Relaxed structures: P63/mmc Cr2AlC(0001) on R-3m AgInO2(11-20)

10 cells of Cr2AlC(0001) on 2 of AgInO2(11-20), with [11-20] along [1-100]; the film is strained by +4.1% and −0.6% in the plane and −1.4% along its normal. The learned potential PET-MAD placed the film on the substrate, for up to three pairs of terminations. DFT then relaxed up to 6 Å on each side of the interface, with the rest of the substrate held and the rest of the film rigid, and the same atoms of each slab alone.

The interface (28 Ag, 20 Al, 20 C, 40 Cr, 28 In and 56 O atoms), relaxed in r2SCAN+rVV10:
192
Lattice="5.6733 0 0 -1.8911 12.6082 0 0 0 48" pbc="T T F"
O 4.91 4.204 7.148
O 1.128 10.508 7.148
O 2.654 2.076 7.16
O -1.128 8.38 7.16
In 0.945 3.139 7.288
In 2.836 9.443 7.288
Ag -0.943 6.292 7.354
Ag 0.948 12.597 7.354
In 3.782 3.145 8.691
In 0 9.449 8.691
O -0.048 2.046 8.842
O 1.939 4.245 8.835
O 1.843 8.351 8.842
O 3.83 10.549 8.835
Ag 1.892 6.298 8.953
Ag -1.89 12.602 8.953
O 2.837 2.082 10.412
In 0.946 3.149 10.444
O 4.73 4.217 10.408
Ag -0.941 6.302 10.436
O -0.945 8.386 10.412
In 2.838 9.453 10.444
O 0.948 10.521 10.408
Ag 0.95 12.606 10.436
Ag 0 0 12.05
O 0 2.075 12.05
In 3.782 3.152 12.05
O 1.891 4.23 12.05
Ag 1.891 6.304 12.05
O 1.891 8.379 12.05
In 0 9.456 12.05
O 3.782 10.534 12.05
Ag 2.837 0 13.688
O 2.837 2.075 13.688
In 0.946 3.152 13.688
O 4.728 4.23 13.688
Ag -0.946 6.304 13.688
O -0.946 8.379 13.688
In 2.837 9.456 13.688
O 0.946 10.534 13.688
Ag 0 0 15.325
O 0 2.075 15.325
In 3.782 3.152 15.325
O 1.891 4.23 15.325
Ag 1.891 6.304 15.325
O 1.891 8.379 15.325
In 0 9.456 15.325
O 3.782 10.534 15.325
Ag 2.837 0 16.963
O 2.837 2.075 16.963
In 0.946 3.152 16.963
O 4.728 4.23 16.963
Ag -0.946 6.304 16.963
O -0.946 8.379 16.963
In 2.837 9.456 16.963
O 0.946 10.534 16.963
Ag 0 0 18.601
O 0 2.075 18.601
In 3.782 3.152 18.601
O 1.891 4.23 18.601
Ag 1.891 6.304 18.601
O 1.891 8.379 18.601
In 0 9.456 18.601
O 3.782 10.534 18.601
Ag 2.837 0 20.239
O 2.837 2.075 20.239
In 0.946 3.152 20.239
O 4.728 4.23 20.239
Ag -0.946 6.304 20.239
O -0.946 8.379 20.239
In 2.837 9.456 20.239
O 0.946 10.534 20.239
Ag 0 0 21.876
O 0 2.075 21.876
In 3.782 3.152 21.876
O 1.891 4.23 21.876
Ag 1.891 6.304 21.876
O 1.891 8.379 21.876
In 0 9.456 21.876
O 3.782 10.534 21.876
Ag 2.837 0 23.514
O 2.837 2.075 23.514
In 0.946 3.152 23.514
O 4.728 4.23 23.514
Ag -0.946 6.304 23.514
O -0.946 8.379 23.514
In 2.837 9.456 23.514
O 0.946 10.534 23.514
O 1.903 8.274 25.014
Ag 3.595 12.528 24.969
O -0.061 2.013 25.103
Ag 1.843 6.214 25.055
In 0.056 9.422 25.124
In 3.751 3.11 25.172
O 1.841 4.16 25.268
O 3.801 10.445 25.257
O 2.57 1.817 26.576
O -0.815 8.156 26.626
In 2.97 9.03 26.733
In 0.892 3.013 26.849
O 1.164 10.246 26.866
O 4.632 3.721 27.084
Ag -0.375 12.38 27.061
Ag 2.026 6.565 27.901
Ag -0.863 6.009 28.125
In 3.803 2.035 28.237
In 0.353 8.809 28.247
Ag 2.094 11.861 28.187
O 0.732 2.209 29.048
O 1.988 4.549 29.041
O 3.378 9.073 29.068
O -0.957 11.516 29.128
Cr 2.035 3.075 30.345
Cr 0.782 5.409 30.343
Cr 3.301 5.394 30.326
Cr 2.075 8.174 30.316
Cr 0.837 0.485 30.37
Cr 5.125 2.934 30.437
Cr -1.061 8.192 30.372
Cr 3.436 10.571 30.35
Cr 0.289 10.746 30.416
Cr 3.691 0.586 30.478
C 0.536 7.245 31.173
C 4.907 4.694 31.274
C 1.842 9.808 31.322
C 3.583 2.231 31.431
C 3.371 7.162 31.364
C 3.232 12.318 31.425
C -0.944 9.781 31.523
C 0.393 12.338 31.482
C 0.79 2.191 31.563
C 2.086 4.676 31.59
Cr -0.81 6.381 32.316
Cr 1.944 6.45 32.387
Cr 0.514 8.871 32.369
Cr 1.866 11.403 32.404
Cr 2.212 1.361 32.509
Cr 5.046 1.351 32.512
Cr 0.645 3.898 32.508
Cr 3.574 3.856 32.466
Cr 3.287 8.911 32.474
Cr -1.011 11.472 32.543
Al 0.565 5.575 34.526
Al 3.434 5.574 34.508
Al -0.906 8.042 34.5
Al 1.901 8.059 34.531
Al 0.433 10.546 34.535
Al 3.233 10.582 34.535
Al 0.793 0.517 34.559
Al 3.626 0.465 34.56
Al 2.118 3.046 34.55
Al 4.932 3.025 34.569
Cr 2.193 1.36 36.599
Cr 5.029 1.36 36.599
Cr 0.68 3.882 36.599
Cr 3.517 3.882 36.599
Cr -0.833 6.403 36.599
Cr 2.004 6.403 36.599
Cr 0.491 8.925 36.599
Cr 3.327 8.925 36.599
Cr -1.022 11.447 36.599
Cr 1.815 11.447 36.599
C 0.749 2.207 37.662
C 3.586 2.207 37.662
C 2.073 4.729 37.662
C 4.91 4.729 37.662
C 0.56 7.25 37.662
C 3.397 7.25 37.662
C -0.953 9.772 37.662
C 1.884 9.772 37.662
C 0.371 12.294 37.662
C 3.208 12.294 37.662
Cr 0.82 0.53 38.699
Cr 3.657 0.53 38.699
Cr 2.144 3.052 38.699
Cr 4.98 3.052 38.699
Cr 0.631 5.573 38.699
Cr 3.467 5.573 38.699
Cr -0.882 8.095 38.699
Cr 1.954 8.095 38.699
Cr 0.442 10.617 38.699
Cr 3.278 10.617 38.699
Al 2.205 1.375 40.843
Al 5.041 1.375 40.843
Al 0.692 3.896 40.843
Al 3.528 3.896 40.843
Al -0.821 6.418 40.843
Al 2.015 6.418 40.843
Al 0.503 8.94 40.843
Al 3.339 8.94 40.843
Al -1.01 11.461 40.843
Al 1.826 11.461 40.843

The strained slab of P63/mmc Cr2AlC(0001) alone (20 Al, 20 C and 40 Cr atoms), relaxed in r2SCAN+rVV10:
80
Lattice="5.6733 0 0 -1.8911 12.6082 0 0 0 24" pbc="T T F"
Cr 0.798 0.516 6.797
Cr 3.635 0.516 6.797
Cr 2.123 3.037 6.797
Cr 4.959 3.037 6.797
Cr 0.61 5.558 6.798
Cr 3.446 5.558 6.798
Cr -0.903 8.081 6.799
Cr 1.933 8.08 6.798
Cr 0.421 10.602 6.798
Cr 3.257 10.602 6.797
C 0.731 2.192 7.781
C 3.568 2.192 7.782
C 2.055 4.714 7.781
C 4.891 4.714 7.781
C 0.542 7.235 7.781
C 3.378 7.235 7.781
C -0.971 9.758 7.781
C 1.866 9.757 7.781
C 0.353 12.28 7.781
C 3.189 12.28 7.781
Cr 2.183 1.354 8.854
Cr 5.019 1.354 8.854
Cr 0.67 3.875 8.854
Cr 3.507 3.875 8.854
Cr -0.843 6.396 8.854
Cr 1.994 6.396 8.854
Cr 0.481 8.918 8.854
Cr 3.317 8.918 8.854
Cr -1.032 11.441 8.853
Cr 1.804 11.44 8.853
Al 0.766 0.491 10.922
Al 3.603 0.491 10.922
Al 2.09 3.013 10.922
Al 4.926 3.013 10.922
Al 0.577 5.535 10.922
Al 3.414 5.535 10.922
Al -0.936 8.056 10.922
Al 1.901 8.056 10.922
Al 0.388 10.578 10.922
Al 3.224 10.578 10.922
Cr 2.175 1.348 12.986
Cr 5.012 1.348 12.986
Cr 0.663 3.869 12.986
Cr 3.499 3.869 12.986
Cr -0.85 6.391 12.986
Cr 1.986 6.391 12.986
Cr 0.474 8.913 12.986
Cr 3.31 8.913 12.986
Cr -1.039 11.434 12.986
Cr 1.797 11.434 12.986
C 0.732 2.195 14.049
C 3.569 2.195 14.049
C 2.056 4.716 14.049
C 4.893 4.716 14.049
C 0.543 7.238 14.049
C 3.38 7.238 14.049
C -0.97 9.759 14.049
C 1.867 9.759 14.049
C 0.354 12.281 14.049
C 3.19 12.281 14.049
Cr 0.803 0.518 15.086
Cr 3.639 0.518 15.086
Cr 2.126 3.039 15.086
Cr 4.963 3.039 15.086
Cr 0.613 5.561 15.086
Cr 3.45 5.561 15.086
Cr -0.899 8.083 15.086
Cr 1.937 8.083 15.086
Cr 0.424 10.604 15.086
Cr 3.261 10.604 15.086
Al 2.187 1.362 17.23
Al 5.024 1.362 17.23
Al 0.674 3.884 17.23
Al 3.511 3.884 17.23
Al -0.838 6.406 17.23
Al 1.998 6.406 17.23
Al 0.485 8.927 17.23
Al 3.322 8.927 17.23
Al -1.028 11.449 17.23
Al 1.809 11.449 17.23

The interface (28 Ag, 20 Al, 20 C, 40 Cr, 28 In and 56 O atoms), relaxed in r2SCAN+rVV10:
192
Lattice="5.6733 0 0 -1.8911 12.6082 0 0 0 48" pbc="T T F"
O 2.654 2.076 7.188
O 4.91 4.204 7.176
O -1.128 8.38 7.188
O 1.128 10.508 7.176
In 0.945 3.139 7.316
In 2.836 9.443 7.316
Ag -0.943 6.292 7.381
Ag 0.948 12.597 7.381
In 3.782 3.145 8.719
In 0 9.449 8.719
O -0.048 2.046 8.869
O 1.939 4.245 8.862
O 1.843 8.351 8.869
O 3.83 10.549 8.862
Ag 1.892 6.298 8.981
Ag -1.89 12.602 8.981
O 2.837 2.082 10.44
O 4.73 4.217 10.435
O -0.945 8.386 10.44
O 0.948 10.521 10.435
In 0.946 3.149 10.471
Ag -0.941 6.302 10.463
In 2.838 9.453 10.471
Ag 0.95 12.606 10.463
Ag 0 0 12.077
O 0 2.075 12.077
In 3.782 3.152 12.077
O 1.891 4.23 12.077
Ag 1.891 6.304 12.077
O 1.891 8.379 12.077
In 0 9.456 12.077
O 3.782 10.534 12.077
Ag 2.837 0 13.715
O 2.837 2.075 13.715
In 0.946 3.152 13.715
O 4.728 4.23 13.715
Ag -0.946 6.304 13.715
O -0.946 8.379 13.715
In 2.837 9.456 13.715
O 0.946 10.534 13.715
Ag 0 0 15.353
O 0 2.075 15.353
In 3.782 3.152 15.353
O 1.891 4.23 15.353
Ag 1.891 6.304 15.353
O 1.891 8.379 15.353
In 0 9.456 15.353
O 3.782 10.534 15.353
Ag 2.837 0 16.991
O 2.837 2.075 16.991
In 0.946 3.152 16.991
O 4.728 4.23 16.991
Ag -0.946 6.304 16.991
O -0.946 8.379 16.991
In 2.837 9.456 16.991
O 0.946 10.534 16.991
Ag 0 0 18.628
O 0 2.075 18.628
In 3.782 3.152 18.628
O 1.891 4.23 18.628
Ag 1.891 6.304 18.628
O 1.891 8.379 18.628
In 0 9.456 18.628
O 3.782 10.534 18.628
Ag 2.837 0 20.266
O 2.837 2.075 20.266
In 0.946 3.152 20.266
O 4.728 4.23 20.266
Ag -0.946 6.304 20.266
O -0.946 8.379 20.266
In 2.837 9.456 20.266
O 0.946 10.534 20.266
Ag 0 0 21.904
O 0 2.075 21.904
In 3.782 3.152 21.904
O 1.891 4.23 21.904
Ag 1.891 6.304 21.904
O 1.891 8.379 21.904
In 0 9.456 21.904
O 3.782 10.534 21.904
Ag 2.837 0 23.541
O 2.837 2.075 23.541
In 0.946 3.152 23.541
O 4.728 4.23 23.541
Ag -0.946 6.304 23.541
O -0.946 8.379 23.541
In 2.837 9.456 23.541
O 0.946 10.534 23.541
Ag 0.015 0.047 25.087
O 3.772 10.579 25.097
O 0.017 2.115 25.224
In 3.803 3.273 25.174
O 1.873 4.283 25.21
In -0.048 9.419 25.155
Ag 1.883 6.348 25.255
O 1.887 8.417 25.286
O 0.938 10.79 26.436
Ag 2.852 0.222 26.48
O 2.848 2.231 26.788
O 4.799 4.268 26.837
In 2.747 9.705 26.847
In 0.942 3.193 26.918
O -1.021 8.794 27.045
Ag 3.407 12.336 27.976
In -0.14 10.443 28.196
In 3.861 3.195 28.349
Ag 1.844 6.509 28.253
Ag -1.018 7.038 28.446
O 1.536 9.069 28.533
O 0.312 1.818 28.584
O 1.831 4.133 28.677
Al 0.547 1.511 30.32
Al 1.678 8.838 30.277
Al 1.857 4.026 30.445
O 3.17 9.851 30.452
Al 2.963 11.676 30.464
Al 3.396 1.446 30.567
Al 0.342 6.436 30.559
Al 3.225 6.479 30.567
Al 0.181 11.589 30.603
Al 4.673 3.991 30.683
Al -1.02 8.837 30.666
Cr 1.958 2.318 32.483
Cr 4.808 2.281 32.535
Cr 0.449 4.834 32.537
Cr 3.266 4.842 32.541
Cr 0.282 9.86 32.543
Cr -1.254 12.399 32.503
Cr -1.078 7.33 32.616
Cr 1.765 7.363 32.55
Cr 3.11 9.871 32.575
Cr 1.586 12.373 32.566
C 2.024 0.636 33.566
C 4.869 0.626 33.588
C 0.517 3.143 33.57
C 3.346 3.139 33.568
C 1.828 5.677 33.6
C 4.668 5.65 33.619
C 0.329 8.189 33.614
C 3.156 8.192 33.619
C -1.174 10.718 33.578
C 1.66 10.713 33.604
Cr 0.593 1.469 34.624
Cr 3.406 1.477 34.631
Cr 1.901 3.979 34.627
Cr 4.737 3.979 34.632
Cr 0.2 11.561 34.628
Cr 3.056 11.561 34.638
Cr 0.391 6.497 34.659
Cr 3.216 6.506 34.657
Cr -1.118 9.044 34.654
Cr 1.72 9.04 34.65
Al 1.988 2.325 36.706
Al 4.825 2.325 36.706
Al 0.475 4.847 36.706
Al 3.312 4.847 36.706
Al -1.038 7.368 36.706
Al 1.799 7.368 36.706
Al 0.286 9.89 36.706
Al 3.123 9.89 36.706
Al -1.227 12.412 36.706
Al 1.61 12.412 36.706
Cr 0.592 1.476 38.786
Cr 3.429 1.476 38.786
Cr 1.916 3.998 38.786
Cr 4.752 3.998 38.786
Cr 0.403 6.519 38.786
Cr 3.239 6.519 38.786
Cr -1.11 9.041 38.786
Cr 1.727 9.041 38.786
Cr 0.214 11.563 38.786
Cr 3.05 11.563 38.786
C 2.032 0.63 39.865
C 4.869 0.63 39.865
C 0.519 3.152 39.865
C 3.356 3.152 39.865
C 1.843 5.673 39.865
C 4.68 5.673 39.865
C 0.33 8.195 39.865
C 3.167 8.195 39.865
C -1.183 10.716 39.865
C 1.654 10.716 39.865
Cr 1.959 2.302 40.839
Cr 4.796 2.302 40.839
Cr 0.446 4.823 40.839
Cr 3.283 4.823 40.839
Cr -1.066 7.345 40.839
Cr 1.77 7.345 40.839
Cr 0.257 9.867 40.839
Cr 3.094 9.867 40.839
Cr -1.256 12.388 40.839
Cr 1.581 12.388 40.839

The strained slab of P63/mmc Cr2AlC(0001) alone (20 Al, 20 C and 40 Cr atoms), relaxed in r2SCAN+rVV10:
80
Lattice="5.6733 0 0 -1.8911 12.6082 0 0 0 24" pbc="T T F"
Al 0.513 1.511 6.873
Al 3.35 1.511 6.873
Al 1.837 4.032 6.873
Al 4.673 4.032 6.873
Al 0.324 6.554 6.873
Al 3.16 6.554 6.873
Al -1.189 9.076 6.873
Al 1.648 9.076 6.873
Al 0.135 11.597 6.873
Al 2.971 11.597 6.873
Cr 1.907 2.355 8.932
Cr 4.743 2.355 8.933
Cr 0.394 4.877 8.932
Cr 3.231 4.877 8.932
Cr 1.718 7.398 8.933
Cr 4.554 7.398 8.933
Cr 0.205 9.92 8.933
Cr 3.041 9.92 8.933
Cr -1.308 12.442 8.932
Cr 1.529 12.442 8.933
C 1.975 0.677 9.983
C 4.811 0.677 9.983
C 0.462 3.199 9.983
C 3.298 3.199 9.983
C 1.786 5.72 9.983
C 4.622 5.72 9.983
C 0.273 8.242 9.983
C 3.109 8.242 9.983
C -1.24 10.764 9.983
C 1.596 10.764 9.983
Cr 0.528 1.52 11.033
Cr 3.365 1.52 11.033
Cr 1.852 4.042 11.033
Cr 4.689 4.042 11.033
Cr 0.339 6.563 11.033
Cr 3.176 6.563 11.033
Cr -1.174 9.085 11.033
Cr 1.663 9.085 11.033
Cr 0.15 11.607 11.033
Cr 2.987 11.607 11.033
Al 1.934 2.375 13.096
Al 4.771 2.375 13.096
Al 0.421 4.897 13.096
Al 3.258 4.897 13.096
Al -1.092 7.418 13.096
Al 1.745 7.418 13.096
Al 0.232 9.94 13.096
Al 3.069 9.94 13.096
Al -1.281 12.462 13.096
Al 1.556 12.462 13.096
Cr 0.538 1.526 15.176
Cr 3.375 1.526 15.176
Cr 1.862 4.048 15.176
Cr 4.698 4.048 15.176
Cr 0.349 6.57 15.176
Cr 3.185 6.57 15.176
Cr -1.164 9.091 15.176
Cr 1.673 9.091 15.176
Cr 0.16 11.613 15.176
Cr 2.996 11.613 15.176
C 1.978 0.68 16.255
C 4.815 0.68 16.255
C 0.465 3.202 16.255
C 3.302 3.202 16.255
C 1.789 5.723 16.255
C 4.626 5.723 16.255
C 0.276 8.245 16.255
C 3.113 8.245 16.255
C -1.237 10.767 16.255
C 1.6 10.767 16.255
Cr 1.905 2.352 17.228
Cr 4.742 2.352 17.228
Cr 0.392 4.874 17.228
Cr 3.229 4.874 17.228
Cr 1.716 7.395 17.228
Cr 4.553 7.395 17.228
Cr 0.203 9.917 17.228
Cr 3.04 9.917 17.228
Cr -1.31 12.439 17.228
Cr 1.527 12.439 17.228
